Relaxed crystal structures

Ba3SrMo4O16 (P1), relaxed in r2SCAN+U:
{"group": "P1", "cell": {"a": 5.565, "b": 7.412, "c": 10.815, "alpha": 72.71, "beta": 75.05, "gamma": 67.96}, "sites": [["Ba", "1a", 0, 0, 0], ["Ba", "1a", 0.003, 0.5023, 0.4958], ["Ba", "1a", 0.7504, 0.6244, 0.8726], ["Sr", "1a", 0.7506, 0.1269, 0.3742], ["Mo", "1a", 0.2506, 0.3706, 0.1279], ["Mo", "1a", 0.2508, 0.8816, 0.6182], ["Mo", "1a", 0.5007, 0.755, 0.2527], ["Mo", "1a", 0.5023, 0.2475, 0.743], ["O", "1a", 0.0356, 0.1095, 0.5404], ["O", "1a", 0.0502, 0.6072, 0.0526], ["O", "1a", 0.082, 0.1974, 0.155], ["O", "1a", 0.1101, 0.6922, 0.6449], ["O", "1a", 0.185, 0.816, 0.3509], ["O", "1a", 0.1904, 0.3034, 0.8449], ["O", "1a", 0.2949, 0.8858, 0.7738], ["O", "1a", 0.3156, 0.3682, 0.2805], ["O", "1a", 0.46, 0.7567, 0.0952], ["O", "1a", 0.4597, 0.2429, 0.5869], ["O", "1a", 0.5537, 0.3145, 0.0198], ["O", "1a", 0.5643, 0.8335, 0.5169], ["O", "1a", 0.6538, 0.4291, 0.7212], ["O", "1a", 0.6588, 0.9325, 0.2328], ["O", "1a", 0.697, 0.5158, 0.3286], ["O", "1a", 0.7065, 0.0154, 0.8215]]}

Ba3SrMo4O16 (P-4), relaxed in r2SCAN+U:
{"group": "P-4", "cell": {"a": 5.57, "c": 12.55}, "sites": [["Sr", "1b", 0, 0, 0.5], ["Ba", "1c", 0.5, 0.5, 0], ["Ba", "2g", 0, 0.5, 0.7458], ["Mo", "1a", 0, 0, 0], ["Mo", "1d", 0.5, 0.5, 0.5], ["Mo", "2g", 0, 0.5, 0.2612], ["O", "4h", 0.2358, 0.1192, 0.0784], ["O", "4h", 0.7263, 0.6412, 0.5773], ["O", "4h", 0.7691, 0.3825, 0.1797], ["O", "4h", 0.8762, 0.7378, 0.3382]]}
